Relaxed structures: I4/mcm TiSb2(101) on Fm-3m NiSi2(111)

3 cells of TiSb2(101) on 7 of NiSi2(111), with [010] along [1-21]; the film is strained by +0.4% and −1.4% in the plane and +0.6% along its normal. The learned potential PET-MAD placed the film on the substrate, for up to three pairs of terminations. DFT then relaxed up to 6 Å on each side of the interface, with the rest of the substrate held and the rest of the film rigid, and the same atoms of each slab alone.

The interface (28 Ni, 36 Sb, 56 Si and 18 Ti atoms), relaxed in r2SCAN+rVV10:
138
Lattice="0 6.5824 0 -13.3013 -3.2912 0 0 0 38.4" pbc="T T F"
Si -9.504 -1.093 7.064
Si -5.704 -1.093 7.064
Si -11.404 2.198 7.064
Si -7.604 2.198 7.064
Si -3.804 2.198 7.064
Si -0.003 2.198 7.064
Si -1.903 5.489 7.064
Ni -11.405 0.004 7.824
Ni -7.604 0.004 7.824
Ni -3.804 0.004 7.824
Ni -0.004 0.004 7.824
Ni -9.505 3.296 7.824
Ni -5.704 3.296 7.824
Ni -1.904 3.296 7.824
Si -11.404 -2.189 8.544
Si -9.504 1.102 8.544
Si -5.704 1.102 8.544
Si -1.903 1.102 8.544
Si -7.604 4.393 8.544
Si -3.804 4.393 8.544
Si -0.003 4.393 8.544
Si -11.404 0.001 10.112
Si -7.603 0.001 10.112
Si -3.803 0.001 10.112
Si -0.003 0.001 10.112
Si -9.504 3.292 10.112
Si -5.703 3.292 10.112
Si -1.903 3.292 10.112
Ni -11.404 -2.193 10.908
Ni -9.504 1.099 10.908
Ni -5.703 1.099 10.908
Ni -1.903 1.099 10.908
Ni -7.604 4.39 10.908
Ni -3.803 4.39 10.908
Ni -0.003 4.39 10.908
Si -9.503 -1.096 11.658
Si -5.703 -1.096 11.658
Si -11.403 2.196 11.658
Si -7.603 2.196 11.658
Si -3.802 2.196 11.658
Si -0.002 2.196 11.658
Si -1.902 5.487 11.658
Si -11.395 -2.198 13.219
Si -9.502 1.105 13.222
Si -5.707 1.094 13.223
Si -1.908 1.097 13.211
Si -7.601 4.397 13.239
Si -3.822 4.385 13.231
Si -0.013 4.387 13.216
Ni -13.295 -1.109 13.949
Ni -9.505 -1.069 13.976
Ni -5.709 -1.082 14.022
Ni -11.421 2.183 13.979
Ni -7.599 2.191 14.002
Ni -3.809 2.177 13.979
Ni -1.927 5.496 13.963
Si -9.516 3.305 14.726
Si -1.895 3.287 14.725
Si -11.423 -0.007 14.781
Si -7.611 0.005 14.84
Si -3.81 -0.002 14.828
Si -0.023 -0.002 14.766
Si -5.699 3.3 14.781
Si -9.518 -1.076 16.349
Si -11.457 2.138 16.336
Si -3.8 2.159 16.337
Si -0.007 2.191 16.3
Si -1.912 5.491 16.312
Si -5.705 -1.058 16.427
Si -7.599 2.199 16.372
Ni -9.54 3.305 16.95
Ni -5.695 3.322 17.036
Ni -1.88 3.289 16.956
Ni -0.018 6.571 17.03
Ni -11.455 -0.024 17.067
Ni -7.617 0.001 17.136
Ni -3.787 0.012 17.155
Si -11.416 -2.324 17.808
Si -9.579 1.159 17.779
Si -3.77 4.26 17.762
Si -1.833 1.142 17.872
Si -7.642 4.347 17.899
Si -5.679 1.198 17.998
Si -0.132 4.454 18.039
Sb -12.101 -0.659 19.658
Sb -3.155 -0.693 19.678
Ti -0.386 0.142 19.861
Sb -7.638 2.483 19.928
Ti -4.988 3.442 19.979
Ti -9.214 0.218 20.069
Sb -6.594 -0.872 20.508
Sb -11.043 2.398 20.46
Sb -2.285 2.4 20.488
Sb -9.414 -2.167 21.724
Sb -0.599 4.454 21.74
Sb -5.009 1.147 21.815
Ti -11.178 0.159 22.264
Ti -2.308 0.179 22.264
Ti -6.719 3.468 22.338
Sb -12.905 -2.118 22.597
Sb -4.027 4.471 22.629
Sb -8.486 1.179 22.719
Sb -6.904 -0.829 24.012
Sb -11.374 2.469 23.986
Sb -2.478 2.469 23.991
Ti -13.081 0.185 24.41
Ti -4.205 0.179 24.434
Ti -8.667 3.477 24.435
Sb -10.373 -0.823 24.864
Sb -5.939 2.468 24.864
Sb -1.506 5.76 24.864
Sb -13.225 -2.119 26.179
Sb -8.791 1.172 26.179
Sb -4.357 4.463 26.179
Ti -6.094 0.162 26.638
Ti -10.528 3.454 26.638
Ti -1.66 3.454 26.638
Sb -12.265 1.172 27.05
Sb -3.397 1.172 27.05
Sb -7.831 4.464 27.05
Sb -10.719 -0.852 28.359
Sb -6.285 2.439 28.359
Sb -1.851 5.731 28.359
Ti -8.052 0.197 28.762
Ti -12.486 3.489 28.762
Ti -3.618 3.489 28.762
Sb -5.351 -0.76 29.399
Sb -9.784 2.532 29.399
Sb -0.917 2.532 29.399
Sb -12.468 1.274 30.731
Sb -3.6 1.274 30.731
Sb -8.034 4.565 30.731
Ti -9.836 0.083 30.881
Ti -0.969 0.083 30.881
Ti -5.402 3.374 30.881
Sb -11.818 -2.012 31.386
Sb -7.385 1.28 31.386
Sb -2.951 4.571 31.386

The strained slab of I4/mcm TiSb2(101) alone (36 Sb and 18 Ti atoms), relaxed in r2SCAN+rVV10:
54
Lattice="0 6.5824 0 -13.3013 -3.2912 0 0 0 25.6" pbc="T T F"
Sb -11.872 -0.904 6.907
Sb -7.439 2.387 6.908
Sb -3.004 5.678 6.907
Ti -9.437 0.258 7.439
Ti -0.569 0.259 7.439
Ti -5.003 3.55 7.439
Sb -6.804 -0.952 7.639
Sb -11.238 2.339 7.64
Sb -2.371 2.339 7.639
Sb -9.484 -2.19 8.879
Sb -5.05 1.101 8.879
Sb -0.616 4.392 8.879
Ti -11.221 0.118 9.576
Ti -2.353 0.118 9.576
Ti -6.787 3.409 9.576
Sb -12.984 -2.112 9.971
Sb -8.551 1.179 9.971
Sb -4.117 4.47 9.971
Sb -7.01 -0.85 11.297
Sb -11.444 2.441 11.297
Sb -2.576 2.441 11.297
Ti -13.184 0.175 11.704
Ti -4.317 0.175 11.704
Ti -8.751 3.466 11.704
Sb -10.46 -0.833 12.146
Sb -6.027 2.458 12.146
Sb -1.593 5.75 12.146
Sb -8.878 1.162 13.461
Sb -0.011 1.162 13.461
Sb -4.444 4.453 13.461
Ti -6.181 0.152 13.92
Ti -10.615 3.444 13.92
Ti -1.748 3.444 13.92
Sb -12.352 1.162 14.332
Sb -3.485 1.162 14.332
Sb -7.918 4.453 14.332
Sb -10.806 -0.862 15.641
Sb -6.372 2.429 15.641
Sb -1.939 5.72 15.641
Ti -12.573 -3.104 16.044
Ti -8.139 0.187 16.044
Ti -3.705 3.478 16.044
Sb -5.438 -0.77 16.681
Sb -9.872 2.521 16.681
Sb -1.004 2.521 16.681
Sb -12.555 1.264 18.013
Sb -3.688 1.264 18.013
Sb -8.121 4.555 18.013
Ti -9.923 0.073 18.163
Ti -1.056 0.073 18.163
Ti -5.49 3.364 18.163
Sb -11.906 -2.022 18.669
Sb -7.472 1.269 18.669
Sb -3.038 4.561 18.669
